Relaxed structures: Fm-3m CoSi2(111) on P-3m1 CaMg2Bi2(0001)

7 cells of CoSi2(111) on 4 of CaMg2Bi2(0001), with [3-1-2] along [11-20]; the film is strained by −4.7% and −4.7% in the plane and +4.3% along its normal. The learned potential PET-MAD placed the film on the substrate, for up to three pairs of terminations. DFT then relaxed up to 6 Å on each side of the interface, with the rest of the substrate held and the rest of the film rigid, and the same atoms of each slab alone.

The interface (24 Bi, 12 Ca, 28 Co, 24 Mg and 56 Si atoms), relaxed in r2SCAN+rVV10:
144
Lattice="9.4682 0 0 -4.7341 8.1997 0 0 0 48" pbc="T T F"
Mg 2.366 1.37 7.122
Mg 7.1 1.37 7.122
Mg -0.001 5.47 7.122
Mg 4.733 5.47 7.122
Bi 0.001 2.736 7.741
Bi 4.735 2.736 7.741
Bi -2.366 6.836 7.741
Bi 2.368 6.836 7.741
Ca 0.005 0.002 9.71
Ca 4.739 0.002 9.71
Ca -2.362 4.101 9.71
Ca 2.372 4.101 9.71
Bi 2.367 1.367 11.57
Bi 7.101 1.367 11.57
Bi 0 5.466 11.57
Bi 4.734 5.466 11.57
Mg 0 2.733 12.563
Mg 4.734 2.733 12.563
Mg -2.367 6.833 12.563
Mg 2.367 6.833 12.563
Mg 2.367 1.367 14.532
Mg 7.101 1.367 14.532
Mg 0 5.466 14.532
Mg 4.734 5.466 14.532
Bi 0 2.733 15.525
Bi 4.734 2.733 15.525
Bi -2.367 6.833 15.525
Bi 2.367 6.833 15.525
Ca 0 0 17.373
Ca 4.734 0 17.373
Ca -2.367 4.1 17.373
Ca 2.367 4.1 17.373
Bi 2.367 1.367 19.22
Bi 7.101 1.367 19.22
Bi 0 5.466 19.22
Bi 4.734 5.466 19.22
Mg 0 2.733 20.213
Mg 4.734 2.733 20.213
Mg -2.367 6.833 20.213
Mg 2.367 6.833 20.213
Mg 2.367 1.367 22.183
Mg 7.101 1.367 22.183
Mg 0 5.466 22.183
Mg 4.734 5.466 22.183
Bi -0.001 2.714 23.181
Bi 4.698 2.752 23.185
Bi 2.353 6.827 23.167
Bi -2.373 6.864 23.177
Ca 4.733 0.027 24.946
Ca -2.351 4.185 24.966
Ca 4.697 8.142 24.991
Ca 2.187 4.14 25.069
Bi 7.068 1.429 26.544
Bi 4.615 5.26 26.669
Bi -0.032 5.776 26.962
Bi 2.028 1.49 27.65
Mg -0.574 3.08 27.948
Mg 4.898 2.602 28.009
Mg -2.754 6.713 27.988
Mg 3.096 7.25 28.035
Si 1.337 3.702 29.802
Si -1.393 5.269 29.766
Si 1.186 6.78 29.77
Si 7.123 1.906 29.885
Si 4.608 4.624 29.898
Si -4.378 7.956 29.902
Si 3.64 1.001 29.989
Co 1.488 1.633 30.581
Co 5.119 2.534 30.589
Co -0.716 3.373 30.55
Co 2.544 5.242 30.634
Co -3.268 6.097 30.598
Co 2.917 7.997 30.556
Co -0.689 7.131 30.736
Si 5.664 0.479 31.49
Si 3.092 3.074 31.452
Si 6.613 4.006 31.452
Si -0.478 1.459 31.571
Si 0.369 5.237 31.555
Si 4.082 6.41 31.609
Si -2.502 7.892 31.622
Si 5.111 2.53 32.92
Si 7.714 0.056 33.019
Si 1.672 1.504 33.025
Si -0.913 3.607 32.954
Si 2.425 4.958 32.969
Si 5.933 5.998 33.031
Si -0.393 7.195 33.025
Co 5.733 0.554 33.829
Co -0.366 1.662 33.841
Co 3.086 2.993 33.801
Co 6.536 4.039 33.81
Co 0.369 5.244 33.837
Co 3.846 6.406 33.87
Co -2.377 7.698 33.88
Si 3.747 1.016 34.773
Si 7.115 2.101 34.79
Si 1.027 3.283 34.758
Si 4.495 4.464 34.776
Si -1.659 5.68 34.761
Si 1.746 6.802 34.755
Si -4.365 7.994 34.83
Si 5.788 0.566 36.211
Si -0.299 1.737 36.211
Si 3.082 2.908 36.211
Si 6.464 4.08 36.211
Si 0.377 5.251 36.211
Si 3.759 6.422 36.211
Si -2.328 7.594 36.211
Co 3.758 0.955 37.087
Co 7.139 2.126 37.087
Co 1.052 3.297 37.087
Co 4.434 4.469 37.087
Co -1.653 5.64 37.087
Co 1.729 6.811 37.087
Co -4.358 7.983 37.087
Si 7.816 0.175 37.955
Si 1.729 1.346 37.955
Si 5.11 2.518 37.955
Si -0.976 3.689 37.955
Si 2.405 4.861 37.955
Si 5.787 6.032 37.955
Si -0.3 7.203 37.955
Si 3.759 0.952 39.391
Si 7.14 2.124 39.391
Si 1.053 3.295 39.391
Si 4.435 4.467 39.391
Si -1.652 5.638 39.391
Si 1.73 6.809 39.391
Si -4.357 7.981 39.391
Co 7.817 0.171 40.282
Co 1.73 1.342 40.282
Co 5.112 2.514 40.282
Co -0.975 3.685 40.282
Co 2.407 4.856 40.282
Co 5.788 6.028 40.282
Co -0.299 7.199 40.282
Si 5.786 0.561 40.995
Si -0.301 1.732 40.995
Si 3.081 2.904 40.995
Si 6.462 4.075 40.995
Si 0.376 5.247 40.995
Si 3.757 6.418 40.995
Si -2.33 7.59 40.995

The strained slab of Fm-3m CoSi2(111) alone (28 Co and 56 Si atoms), relaxed in r2SCAN+rVV10:
84
Lattice="9.4682 0 0 -4.7341 8.1997 0 0 0 25.6" pbc="T T F"
Si 1.208 3.679 7.117
Si -1.582 5.321 7.116
Si 1.236 6.917 7.119
Si 3.515 1.135 7.347
Si 7.029 1.995 7.342
Si 4.529 4.595 7.338
Si -4.451 8.045 7.275
Co 1.417 1.685 8.035
Co -0.829 3.463 7.974
Co 2.445 5.26 7.971
Co -3.419 6.144 8.024
Co -0.757 7.198 7.97
Co 2.864 8.103 8.026
Co 5.025 2.571 8.083
Si 5.562 0.524 8.866
Si 2.986 3.132 8.864
Si 6.524 4.061 8.865
Si 0.288 5.307 8.855
Si -0.558 1.534 8.983
Si 3.976 6.461 8.979
Si -2.56 7.928 8.982
Si 5.03 2.571 10.344
Si -0.975 3.672 10.303
Si 2.331 5.024 10.297
Si -0.498 7.22 10.294
Si 7.631 0.106 10.403
Si 1.586 1.55 10.406
Si 5.855 6.057 10.396
Co 5.615 0.553 11.223
Co 2.995 3.074 11.224
Co 6.477 4.091 11.223
Co 0.289 5.312 11.192
Co -0.465 1.729 11.264
Co 3.765 6.43 11.26
Co -2.428 7.752 11.264
Si 3.652 1.09 12.179
Si 7.005 2.127 12.176
Si 0.932 3.342 12.153
Si 4.432 4.511 12.186
Si -1.73 5.74 12.158
Si 1.678 6.837 12.161
Si -4.444 8.039 12.203
Si 5.707 0.615 13.606
Si -0.379 1.786 13.606
Si 3.002 2.958 13.606
Si 6.384 4.129 13.606
Si 0.297 5.3 13.606
Si 3.679 6.472 13.606
Si -2.408 7.643 13.606
Co 3.677 1.004 14.483
Co 7.059 2.175 14.483
Co 0.972 3.347 14.483
Co 4.354 4.518 14.483
Co -1.733 5.689 14.483
Co 1.648 6.861 14.483
Co -4.438 8.032 14.483
Si 7.735 0.224 15.35
Si 1.649 1.396 15.35
Si 5.03 2.567 15.35
Si -1.056 3.739 15.35
Si 2.325 4.91 15.35
Si 5.706 6.081 15.35
Si -0.38 7.253 15.35
Si 3.678 1.002 16.786
Si 7.06 2.173 16.786
Si 0.973 3.344 16.786
Si 4.355 4.516 16.786
Si -1.732 5.687 16.786
Si 1.649 6.859 16.786
Si -4.437 8.03 16.786
Co 7.737 0.22 17.678
Co 1.65 1.392 17.678
Co 5.032 2.563 17.678
Co -1.055 3.734 17.678
Co 2.326 4.906 17.678
Co 5.708 6.077 17.678
Co -0.379 7.248 17.678
Si 5.706 0.61 18.391
Si -0.381 1.782 18.391
Si 3.001 2.953 18.391
Si 6.382 4.125 18.391
Si 0.295 5.296 18.391
Si 3.677 6.467 18.391
Si -2.41 7.639 18.391
